Relaxed structures: Rh(111) on Ti-ended PbTiO3(100) (tetragonal perovskite structure)

The metal film is strained to fit the substrate, and the learned potential PET-MAD placed it. DFT then relaxed the substrate's upper half and the film's two nearest planes, with the rest of the film rigid.

The substrate's slab alone (54 O, 18 Pb and 18 Ti atoms), relaxed in r2SCAN+rVV10:
90
Lattice="0 8.43 0 -11.6231 -4.215 0 0 0 29.4172" pbc="T T F"
O -9.686 -1.596 5.501
O -5.811 -1.596 5.501
Pb -7.752 -0.216 5.5
Pb -3.878 -0.216 5.5
O -9.686 2.619 5.501
O -5.811 2.619 5.501
O -1.937 2.619 5.501
Pb -7.752 3.999 5.5
Pb -3.878 3.999 5.5
Pb -0.003 3.999 5.5
O -1.937 6.834 5.501
Pb -0.003 8.214 5.5
Ti -9.686 -1.983 7.343
Ti -5.812 -1.983 7.343
O -9.684 0.454 7.339
O -5.81 0.454 7.339
O -1.935 0.454 7.339
Ti -9.686 2.232 7.343
Ti -5.812 2.232 7.343
Ti -1.937 2.232 7.343
O -9.684 4.669 7.339
O -5.81 4.669 7.339
O -1.935 4.669 7.339
Ti -1.937 6.447 7.343
O -7.748 -1.585 7.377
O -7.748 2.63 7.377
O -3.874 2.63 7.377
O 0 2.63 7.377
O -3.874 6.845 7.377
O 0 6.845 7.377
O -9.686 -1.606 9.332
O -5.811 -1.606 9.332
Pb -7.749 -0.023 9.332
Pb -3.874 -0.023 9.332
O -9.686 2.609 9.332
O -5.811 2.609 9.332
O -1.937 2.609 9.332
Pb -7.749 4.192 9.332
Pb -3.874 4.192 9.332
Pb 0 4.192 9.332
O -1.937 6.824 9.332
Pb 0 8.407 9.332
Ti -9.674 -1.973 11.221
Ti -5.793 -1.956 11.227
Ti -1.948 2.242 11.221
Ti -9.694 2.277 11.234
Ti -5.83 2.259 11.227
Ti -1.93 6.492 11.234
O -7.747 -1.593 11.264
O -9.696 0.51 11.26
O -5.825 0.498 11.257
O -1.943 0.487 11.256
O -7.751 2.611 11.255
O -3.876 2.623 11.265
O 0 2.628 11.269
O -9.68 4.702 11.256
O -5.797 4.713 11.257
O -1.927 4.725 11.26
O -3.872 6.826 11.255
O 0 6.825 11.253
O -9.68 -1.593 13.192
O -5.798 -1.628 13.214
Pb -11.621 0.065 13.204
O -9.692 2.552 13.238
O -5.822 2.589 13.213
O -1.942 2.624 13.192
O -1.932 6.764 13.238
Pb -7.71 0.066 13.293
Pb -3.911 4.28 13.284
Pb -3.836 0.082 13.442
Pb -7.79 4.297 13.437
Pb -0.003 0.094 13.501
Ti -5.815 -1.934 15.015
Ti -9.69 -1.847 15.002
Ti -9.687 2.21 15.03
Ti -5.807 2.287 15.013
Ti -1.933 2.37 15.002
Ti -1.937 6.421 15.032
O -9.675 0.463 15.1
O -5.796 0.53 15.069
O -1.93 0.596 15.059
O -5.827 4.739 15.071
O -1.946 4.676 15.103
O -9.692 4.809 15.059
O -11.621 -1.598 15.182
O -7.728 -1.607 15.197
O -7.77 2.594 15.232
O -3.893 2.609 15.195
O -3.854 6.807 15.237
O 0 6.799 15.256

The substrate's slab alone (54 O, 18 Pb and 18 Ti atoms), relaxed in r2SCAN+rVV10:
90
Lattice="0 8.43 0 -11.6231 -4.215 0 0 0 29.4172" pbc="T T F"
O -9.686 -1.596 5.501
O -5.811 -1.596 5.501
Pb -7.752 -0.216 5.5
Pb -3.878 -0.216 5.5
O -9.686 2.619 5.501
O -5.811 2.619 5.501
O -1.937 2.619 5.501
Pb -7.752 3.999 5.5
Pb -3.878 3.999 5.5
Pb -0.003 3.999 5.5
O -1.937 6.834 5.501
Pb -0.003 8.214 5.5
Ti -9.686 -1.983 7.343
Ti -5.812 -1.983 7.343
O -9.684 0.454 7.339
O -5.81 0.454 7.339
O -1.935 0.454 7.339
Ti -9.686 2.232 7.343
Ti -5.812 2.232 7.343
Ti -1.937 2.232 7.343
O -9.684 4.669 7.339
O -5.81 4.669 7.339
O -1.935 4.669 7.339
Ti -1.937 6.447 7.343
O -7.748 -1.585 7.377
O -7.748 2.63 7.377
O -3.874 2.63 7.377
O 0 2.63 7.377
O -3.874 6.845 7.377
O 0 6.845 7.377
O -9.686 -1.606 9.332
O -5.811 -1.606 9.332
Pb -7.749 -0.023 9.332
Pb -3.874 -0.023 9.332
O -9.686 2.609 9.332
O -5.811 2.609 9.332
O -1.937 2.609 9.332
Pb -7.749 4.192 9.332
Pb -3.874 4.192 9.332
Pb 0 4.192 9.332
O -1.937 6.824 9.332
Pb 0 8.407 9.332
Ti -9.686 -1.956 11.228
Ti -5.811 -1.956 11.228
Ti -9.686 2.259 11.228
Ti -5.811 2.259 11.228
Ti -1.937 2.259 11.228
Ti -1.937 6.474 11.228
O -7.749 -1.596 11.263
O -9.686 0.499 11.259
O -5.811 0.499 11.259
O -1.937 0.498 11.259
O -7.749 2.619 11.263
O -3.874 2.619 11.263
O 0 2.619 11.263
O -9.686 4.713 11.259
O -5.811 4.713 11.259
O -1.937 4.713 11.259
O -3.874 6.834 11.263
O 0 6.834 11.263
O -9.686 -1.626 13.215
O -5.811 -1.626 13.215
O -9.686 2.589 13.215
O -5.811 2.589 13.215
O -1.937 2.589 13.215
O -1.937 6.804 13.215
Pb -7.748 0.068 13.357
Pb -3.874 0.068 13.357
Pb 0 0.068 13.357
Pb -7.749 4.283 13.357
Pb -3.874 4.283 13.357
Pb 0 4.283 13.357
Ti -9.686 -1.933 15.017
Ti -5.811 -1.933 15.017
Ti -9.686 2.282 15.017
Ti -5.811 2.282 15.017
Ti -1.937 2.282 15.017
Ti -1.937 6.497 15.017
O -9.686 0.527 15.071
O -5.811 0.527 15.071
O -1.937 0.527 15.071
O -9.686 4.742 15.071
O -5.811 4.742 15.071
O -1.937 4.742 15.071
O -7.749 -1.615 15.217
O -7.749 2.6 15.217
O -3.874 2.6 15.217
O 0 2.6 15.217
O -3.874 6.815 15.217
O 0 6.815 15.217

The strained film alone (60 Rh atoms), relaxed in r2SCAN+rVV10:
60
Lattice="0 8.43 0 -11.6231 -4.215 0 0 0 29.4172" pbc="T T F"
Rh -9.259 -3.092 17.689
Rh -11.584 -1.687 17.689
Rh -6.934 -1.687 17.689
Rh -9.259 -0.282 17.689
Rh -4.61 -0.282 17.689
Rh -11.584 1.123 17.689
Rh -6.934 1.123 17.689
Rh -2.285 1.123 17.689
Rh -9.259 2.528 17.689
Rh -4.61 2.528 17.689
Rh -11.584 3.933 17.689
Rh -6.934 3.933 17.689
Rh -2.285 3.933 17.689
Rh -4.61 5.338 17.689
Rh -2.285 6.743 17.689
Rh -9.999 -1.694 19.81
Rh -5.35 -1.694 19.81
Rh -7.674 -0.289 19.81
Rh -3.025 -0.289 19.81
Rh -9.999 1.116 19.81
Rh -5.35 1.116 19.81
Rh -0.7 1.116 19.81
Rh -7.674 2.521 19.81
Rh -3.025 2.521 19.81
Rh -9.999 3.926 19.81
Rh -5.35 3.926 19.81
Rh -0.7 3.926 19.81
Rh -7.674 5.331 19.81
Rh -3.025 5.331 19.81
Rh -0.7 6.736 19.81
Rh -10.743 -3.095 21.914
Rh -8.418 -1.69 21.914
Rh -10.743 -0.285 21.914
Rh -6.094 -0.285 21.914
Rh -1.445 -0.285 21.914
Rh -8.418 1.12 21.914
Rh -3.769 1.12 21.914
Rh -10.743 2.525 21.914
Rh -6.094 2.525 21.914
Rh -1.445 2.525 21.914
Rh -8.418 3.93 21.914
Rh -3.769 3.93 21.914
Rh -6.094 5.335 21.914
Rh -1.445 5.335 21.914
Rh -3.769 6.74 21.914
Rh -9.193 -3.095 24.101
Rh -11.518 -1.69 24.101
Rh -6.869 -1.69 24.101
Rh -9.193 -0.285 24.101
Rh -4.544 -0.285 24.101
Rh -11.518 1.12 24.101
Rh -6.869 1.12 24.101
Rh -2.22 1.12 24.101
Rh -9.193 2.525 24.101
Rh -4.544 2.525 24.101
Rh -11.518 3.93 24.101
Rh -6.869 3.93 24.101
Rh -2.22 3.93 24.101
Rh -4.544 5.335 24.101
Rh -2.22 6.74 24.101
